Relaxed structures: Fm-3m LaBi(100) on Fm-3m Cu(100)

5 cells of LaBi(100) on 17 of Cu(100), with [03-1] along [03-5]; the film is strained by −0.7% and −0.7% in the plane and +0.3% along its normal. The learned potential PET-MAD placed the film on the substrate, for up to three pairs of terminations. DFT then relaxed up to 6 Å on each side of the interface, with the rest of the substrate held and the rest of the film rigid, and the same atoms of each slab alone.

The interface (20 Bi, 119 Cu and 20 La atoms), relaxed in r2SCAN+rVV10:
159
Lattice="2.5239 10.0957 0 -10.0957 2.5239 0 0 0 36" pbc="T T F"
Cu -7.572 2.523 6.514
Cu -5.048 2.523 6.514
Cu -2.524 2.523 6.514
Cu 0 2.523 6.514
Cu -7.572 5.047 6.514
Cu -5.048 5.047 6.514
Cu -2.524 5.047 6.514
Cu 0 5.047 6.514
Cu -7.572 7.571 6.514
Cu -5.048 7.571 6.514
Cu -2.524 7.571 6.514
Cu 0 7.571 6.514
Cu -7.572 10.095 6.514
Cu -5.048 10.095 6.514
Cu -2.524 10.095 6.514
Cu 0 10.095 6.514
Cu 2.524 10.094 6.514
Cu -3.787 1.261 8.232
Cu -1.263 1.261 8.232
Cu -8.834 3.785 8.232
Cu -6.311 3.785 8.232
Cu -3.787 3.785 8.232
Cu -1.263 3.785 8.232
Cu -8.834 6.308 8.232
Cu -6.311 6.308 8.232
Cu -3.787 6.308 8.232
Cu -1.263 6.308 8.232
Cu 1.261 6.308 8.232
Cu -6.311 8.832 8.232
Cu -3.787 8.832 8.232
Cu -1.263 8.832 8.232
Cu 1.261 8.832 8.232
Cu -6.311 11.356 8.232
Cu -3.787 11.356 8.232
Cu 0.001 0.001 10.01
Cu -7.571 2.525 10.01
Cu -5.047 2.525 10.01
Cu -2.523 2.525 10.01
Cu 0.001 2.525 10.01
Cu -7.571 5.049 10.01
Cu -5.047 5.049 10.01
Cu -2.523 5.049 10.01
Cu 0.001 5.049 10.01
Cu -7.571 7.573 10.01
Cu -5.047 7.573 10.01
Cu -2.523 7.573 10.01
Cu 0.001 7.573 10.01
Cu -7.571 10.097 10.01
Cu -5.047 10.097 10.01
Cu -2.523 10.097 10.01
Cu 0.001 10.097 10.01
Cu -3.786 1.262 11.764
Cu -1.262 1.262 11.764
Cu -8.834 3.786 11.764
Cu -6.31 3.786 11.764
Cu -3.786 3.786 11.764
Cu -1.262 3.786 11.764
Cu -8.834 6.31 11.764
Cu -6.31 6.31 11.764
Cu -3.786 6.31 11.764
Cu -1.262 6.31 11.764
Cu 1.262 6.31 11.764
Cu -6.31 8.834 11.764
Cu -3.786 8.834 11.764
Cu -1.262 8.834 11.764
Cu 1.262 8.834 11.764
Cu -6.31 11.358 11.764
Cu -3.786 11.358 11.764
Cu -5.063 2.526 13.53
Cu -2.517 2.521 13.543
Cu 0.021 2.522 13.541
Cu -2.515 5.065 13.535
Cu 0.003 10.075 13.537
Cu -7.582 2.517 13.557
Cu 0.019 5.049 13.565
Cu -7.571 5.059 13.551
Cu -5.05 5.066 13.56
Cu -7.56 7.58 13.57
Cu -5.058 7.591 13.563
Cu -2.53 7.575 13.551
Cu 0.01 7.566 13.558
Cu -7.568 10.08 13.57
Cu -5.07 10.089 13.562
Cu -2.538 10.091 13.559
Cu -7.57 12.605 13.563
Cu -3.786 1.258 15.287
Cu -1.255 1.251 15.304
Cu -8.818 3.777 15.35
Cu -6.325 3.806 15.323
Cu -3.775 3.794 15.282
Cu -1.244 3.781 15.3
Cu -3.793 6.342 15.348
Cu -1.244 6.327 15.345
Cu -1.275 8.818 15.335
Cu -3.818 11.345 15.339
Cu -8.802 6.319 15.381
Cu -6.304 6.332 15.364
Cu 1.278 6.299 15.379
Cu -3.809 8.843 15.363
Cu 1.273 8.801 15.376
Cu -6.328 11.34 15.373
Cu -6.32 8.833 15.464
Cu -5.035 2.529 16.932
Cu -0.021 2.511 17.011
Cu -2.514 5.037 16.966
Cu -0.01 10.115 16.982
Cu -7.561 2.531 17.143
Cu -2.538 2.53 17.149
Cu -7.528 5.043 17.137
Cu -4.982 4.991 17.136
Cu -2.535 7.603 17.141
Cu -2.486 10.151 17.144
Cu -0.031 0.036 17.161
Cu -0.046 4.998 17.16
Cu -5.045 7.525 17.195
Cu -7.602 7.567 17.244
Cu -0.023 7.563 17.158
Cu -7.585 10.125 17.239
Cu -5.013 10.106 17.177
Bi 0.755 6.143 19.523
Bi -5.92 5.643 19.581
Bi -2.85 9.087 19.617
Bi -6.348 12.126 19.572
La -5.577 2.314 19.673
La -9.183 5.351 19.724
La -2.588 5.814 19.694
La 0.45 9.424 19.71
Bi -2.322 2.571 19.798
La -6.096 8.881 19.831
Bi -5.614 2.317 22.981
La -2.328 2.572 23.007
Bi -9.133 5.352 23
La -5.86 5.591 22.973
Bi -2.578 5.858 22.988
La 0.697 6.108 22.975
Bi -6.113 8.881 23.046
La -2.821 9.131 22.974
Bi 0.457 9.377 22.996
La -6.359 12.169 22.973
La -5.604 2.318 26.32
Bi -2.325 2.571 26.27
La -9.138 5.347 26.32
Bi -5.859 5.6 26.27
La -2.576 5.851 26.32
Bi 0.704 6.104 26.27
La -6.109 8.88 26.32
Bi -2.83 9.133 26.27
La 0.453 9.385 26.32
Bi -6.363 12.162 26.27
La -2.324 2.576 29.483
La -5.857 5.605 29.483
La 0.705 6.109 29.483
La -2.829 9.138 29.483
La -6.362 12.167 29.483
Bi -5.604 2.324 29.617
Bi -9.138 5.353 29.617
Bi -2.576 5.857 29.617
Bi -6.109 8.886 29.617
Bi 0.453 9.391 29.617

The strained slab of Fm-3m LaBi(100) alone (20 Bi and 20 La atoms), relaxed in r2SCAN+rVV10:
40
Lattice="2.5239 10.0957 0 -10.0957 2.5239 0 0 0 23.04" pbc="T T F"
Bi -2.318 2.58 6.497
Bi -5.851 5.608 6.497
Bi 0.711 6.113 6.497
Bi -2.822 9.142 6.497
Bi -6.356 12.171 6.497
La -5.599 2.327 6.656
La -9.132 5.356 6.656
La -2.57 5.861 6.657
La -6.103 8.889 6.656
La 0.459 9.394 6.656
Bi -5.599 2.323 9.899
La -2.318 2.576 9.859
Bi -9.132 5.352 9.899
La -5.851 5.604 9.859
Bi -2.57 5.857 9.899
La 0.711 6.109 9.86
Bi -6.103 8.886 9.899
La -2.822 9.138 9.859
Bi 0.459 9.39 9.899
La -6.356 12.166 9.859
La -5.598 2.315 13.216
Bi -2.319 2.568 13.166
La -9.131 5.343 13.216
Bi -5.852 5.596 13.166
La -2.569 5.848 13.216
Bi 0.71 6.101 13.166
La -6.103 8.877 13.216
Bi -2.823 9.13 13.166
La 0.46 9.382 13.216
Bi -6.357 12.159 13.166
La -2.317 2.573 16.379
La -5.851 5.601 16.379
La 0.712 6.106 16.379
La -2.822 9.135 16.379
La -6.356 12.164 16.379
Bi -5.598 2.321 16.513
Bi -9.131 5.349 16.513
Bi -2.569 5.854 16.513
Bi -6.103 8.883 16.513
Bi 0.46 9.388 16.513
